Relaxed structures: C2/m HgCdO2(010) on P63/mmc MoTe2(0001)

2 cells of HgCdO2(010) on 7 of MoTe2(0001), with [100] along [1-100]; the film is strained by +2.3% and −1.1% in the plane and +0.7% along its normal. The learned potential PET-MAD placed the film on the substrate, for up to three pairs of terminations. DFT then relaxed up to 6 Å on each side of the interface, with the rest of the substrate held and the rest of the film rigid, and the same atoms of each slab alone.

The interface (26 Cd, 26 Hg, 28 Mo, 52 O and 56 Te atoms), relaxed in r2SCAN+rVV10:
188
Lattice="0 6.1415 0 -12.4104 -3.0708 0 0 0 61.44" pbc="T T F"
Te -10.642 -2.047 6.518
Te -8.87 1.024 6.518
Te -5.324 1.024 6.518
Te -1.778 1.024 6.518
Te -7.097 4.094 6.518
Te -3.551 4.094 6.518
Te -0.005 4.094 6.518
Mo -8.872 -1.023 8.308
Mo -5.326 -1.023 8.308
Mo -10.644 2.048 8.308
Mo -7.099 2.048 8.308
Mo -3.553 2.048 8.308
Mo -0.007 2.048 8.308
Mo -1.78 5.119 8.308
Te -10.643 -2.047 10.102
Te -8.87 1.023 10.102
Te -5.325 1.024 10.102
Te -1.779 1.024 10.102
Te -7.098 4.094 10.102
Te -3.552 4.094 10.102
Te -0.006 4.094 10.102
Te -8.865 -1.024 13.58
Te -5.319 -1.024 13.58
Te -10.637 2.047 13.58
Te -7.092 2.047 13.58
Te -3.546 2.047 13.58
Te 0 2.047 13.58
Te -1.773 5.118 13.58
Mo -10.637 -2.047 15.375
Mo -8.865 1.024 15.375
Mo -5.319 1.024 15.375
Mo -1.773 1.024 15.375
Mo -7.092 4.094 15.375
Mo -3.546 4.094 15.375
Mo 0 4.094 15.375
Te -8.865 -1.024 17.17
Te -5.319 -1.024 17.17
Te -10.637 2.047 17.17
Te -7.092 2.047 17.17
Te -3.546 2.047 17.17
Te 0 2.047 17.17
Te -1.773 5.118 17.17
Te -10.637 -2.047 20.699
Te -8.865 1.024 20.699
Te -5.319 1.024 20.699
Te -1.773 1.024 20.699
Te -7.092 4.094 20.699
Te -3.546 4.094 20.699
Te 0 4.094 20.699
Mo -8.865 -1.024 22.495
Mo -5.319 -1.024 22.495
Mo -10.637 2.047 22.495
Mo -7.092 2.047 22.495
Mo -3.546 2.047 22.495
Mo 0 2.047 22.495
Mo -1.773 5.118 22.495
Te -10.637 -2.047 24.29
Te -8.865 1.024 24.29
Te -5.319 1.024 24.29
Te -1.773 1.024 24.29
Te -7.092 4.094 24.29
Te -3.546 4.094 24.29
Te 0 4.094 24.29
Te -8.861 -1.061 27.771
Te -5.328 -1.065 27.782
Te -10.653 2.005 27.783
Te -7.105 2.012 27.758
Te -3.555 2.013 27.802
Te -0.012 2.021 27.762
Te -1.778 5.077 27.785
Mo -10.656 -2.063 29.547
Mo -8.854 0.991 29.564
Mo -5.37 0.983 29.568
Mo -1.746 0.976 29.574
Mo -7.097 4.036 29.57
Mo -0.02 4.042 29.587
Mo -3.553 4.083 29.588
Te -8.879 -1.072 31.346
Te -10.636 2.035 31.319
Te -3.558 1.99 31.292
Te -12.406 -1.067 31.397
Te -5.349 -1.055 31.378
Te -7.117 2.007 31.4
Te -1.766 5.085 31.393
O -8.018 0.396 34.26
Hg -9.968 0.809 34.326
O -11.912 1.258 34.305
O -1.837 1.892 34.307
O -5.707 2.854 34.308
Cd -6.858 -1.443 34.364
Cd -0.686 0.031 34.354
Hg -3.77 2.387 34.402
Hg -9.987 -2.248 35.919
O -11.93 -1.942 35.926
Hg -3.778 -0.701 35.942
Cd -6.883 1.616 35.859
Cd -0.672 3.112 35.862
O -8.041 3.591 35.917
O -1.84 5.09 35.936
O -5.717 -0.354 35.955
Cd -6.892 -1.471 37.625
Cd -0.683 0.051 37.623
O -8.027 0.588 37.626
Hg -9.993 0.826 37.646
O -11.957 1.065 37.638
O -1.823 2.107 37.641
O -5.753 2.618 37.645
Hg -3.788 2.363 37.66
Hg -9.994 -2.244 39.344
O -11.958 -2.125 39.342
Hg -3.789 -0.709 39.344
O -5.752 -0.59 39.342
Cd -6.892 1.594 39.344
Cd -0.687 3.129 39.344
O -8.031 3.776 39.346
O -1.826 5.311 39.346
Cd -6.892 -1.477 41.088
Cd -0.687 0.058 41.088
O -8.031 0.705 41.089
Hg -9.994 0.827 41.087
O -11.958 0.945 41.086
O -1.826 2.241 41.089
Hg -3.789 2.362 41.087
O -5.752 2.481 41.086
Hg -9.994 -2.244 42.83
O -11.958 -2.125 42.829
Hg -3.789 -0.709 42.83
O -5.752 -0.59 42.829
Cd -6.892 1.594 42.831
Cd -0.687 3.129 42.831
O -8.031 3.776 42.832
O -1.826 5.311 42.832
Cd -6.892 -1.477 44.574
Cd -0.687 0.058 44.574
O -8.031 0.705 44.576
Hg -9.994 0.827 44.574
O -11.958 0.945 44.572
O -1.826 2.241 44.576
Hg -3.789 2.362 44.574
O -5.752 2.481 44.572
Hg -9.994 -2.244 46.317
O -11.958 -2.125 46.315
Hg -3.789 -0.709 46.317
O -5.752 -0.59 46.315
Cd -6.892 1.594 46.317
Cd -0.687 3.129 46.317
O -8.031 3.776 46.319
O -1.826 5.311 46.319
Cd -6.892 -1.477 48.061
Cd -0.687 0.058 48.061
O -8.031 0.705 48.062
Hg -9.994 0.827 48.06
O -11.958 0.945 48.059
O -1.826 2.241 48.062
Hg -3.789 2.362 48.06
O -5.752 2.481 48.059
Hg -9.994 -2.244 49.803
O -11.958 -2.125 49.802
Hg -3.789 -0.709 49.803
O -5.752 -0.59 49.802
Cd -6.892 1.594 49.804
Cd -0.687 3.129 49.804
O -8.031 3.776 49.805
O -1.826 5.311 49.805
Cd -6.89 -1.476 51.523
Cd -0.685 0.059 51.523
O -8.029 0.584 51.528
Hg -9.99 0.83 51.505
O -11.951 1.073 51.514
O -1.824 2.119 51.528
Hg -3.785 2.365 51.505
O -5.746 2.609 51.514
Hg -9.985 -2.24 53.201
O -11.921 -1.891 53.186
Hg -3.78 -0.704 53.201
O -5.716 -0.356 53.186
O -8.05 3.549 53.201
O -1.845 5.085 53.201
Cd -6.88 1.598 53.336
Cd -0.675 3.134 53.336
Cd -6.877 -1.47 54.739
Cd -0.671 0.066 54.739
O -8.051 0.339 54.901
Hg -9.972 0.838 54.92
O -11.895 1.333 54.875
O -1.846 1.874 54.901
Hg -3.767 2.374 54.92
O -5.69 2.868 54.875

The strained slab of C2/m HgCdO2(010) alone (26 Cd, 26 Hg and 52 O atoms), relaxed in r2SCAN+rVV10:
104
Lattice="0 6.1415 0 -12.4104 -3.0708 0 0 0 34.56" pbc="T T F"
O -8.066 0.325 6.968
Hg -9.989 0.823 6.952
O -11.912 1.321 6.977
O -1.861 1.86 6.968
Hg -3.784 2.359 6.952
O -5.706 2.856 6.977
Cd -6.889 -1.482 7.107
Cd -0.684 0.054 7.107
Cd -6.891 1.588 8.538
Cd -0.686 3.123 8.538
Hg -9.995 -2.251 8.654
O -11.932 -1.901 8.66
Hg -3.789 -0.715 8.654
O -5.727 -0.366 8.66
O -8.057 3.542 8.655
O -1.851 5.077 8.655
Cd -6.895 -1.486 10.338
Cd -0.69 0.05 10.338
O -8.032 0.572 10.33
Hg -9.998 0.819 10.343
O -11.963 1.064 10.333
O -1.827 2.107 10.33
Hg -3.792 2.354 10.343
O -5.758 2.6 10.333
O -11.961 -2.134 12.049
O -5.756 -0.599 12.049
Hg -9.998 -2.253 12.05
Hg -3.792 -0.717 12.05
Cd -6.896 1.585 12.051
Cd -0.691 3.12 12.051
O -8.035 3.767 12.052
O -1.83 5.303 12.052
Cd -6.896 -1.486 13.794
Cd -0.691 0.049 13.794
O -8.035 0.697 13.796
Hg -9.998 0.818 13.793
O -11.961 0.937 13.792
O -1.83 2.232 13.796
Hg -3.792 2.353 13.793
O -5.756 2.472 13.792
Hg -9.998 -2.253 15.537
O -11.961 -2.134 15.535
Hg -3.792 -0.717 15.537
O -5.756 -0.599 15.535
Cd -6.896 1.585 15.537
Cd -0.691 3.12 15.537
O -8.035 3.767 15.539
O -1.83 5.303 15.539
Cd -6.896 -1.486 17.28
Cd -0.691 0.049 17.28
O -8.035 0.697 17.282
Hg -9.998 0.818 17.28
O -11.961 0.937 17.278
O -1.83 2.232 17.282
Hg -3.792 2.353 17.28
O -5.756 2.472 17.278
Hg -9.998 -2.253 19.023
O -11.961 -2.134 19.021
Hg -3.792 -0.717 19.023
O -5.756 -0.599 19.021
Cd -6.896 1.585 19.024
Cd -0.691 3.12 19.024
O -8.035 3.767 19.025
O -1.83 5.303 19.025
Cd -6.896 -1.486 20.767
Cd -0.691 0.049 20.767
O -8.035 0.697 20.768
Hg -9.998 0.818 20.766
O -11.961 0.937 20.765
O -1.83 2.232 20.768
Hg -3.792 2.353 20.766
O -5.756 2.472 20.765
Hg -9.998 -2.253 22.51
O -11.961 -2.134 22.508
Hg -3.792 -0.717 22.51
O -5.756 -0.599 22.508
Cd -6.896 1.585 22.51
Cd -0.691 3.12 22.51
O -8.035 3.767 22.512
O -1.83 5.303 22.512
Cd -6.893 -1.485 24.229
Cd -0.688 0.05 24.229
O -8.033 0.575 24.234
Hg -9.993 0.822 24.211
O -11.955 1.065 24.22
O -1.828 2.11 24.234
Hg -3.788 2.357 24.211
O -5.749 2.6 24.22
Hg -9.988 -2.248 25.907
O -11.925 -1.9 25.892
Hg -3.783 -0.713 25.907
O -5.719 -0.364 25.892
O -8.053 3.541 25.907
O -1.848 5.076 25.907
Cd -6.884 1.59 26.042
Cd -0.679 3.125 26.042
Cd -6.88 -1.478 27.445
Cd -0.675 0.057 27.445
O -8.054 0.33 27.607
Hg -9.975 0.83 27.627
O -11.898 1.324 27.581
O -1.849 1.865 27.607
Hg -3.77 2.365 27.627
O -5.693 2.86 27.581
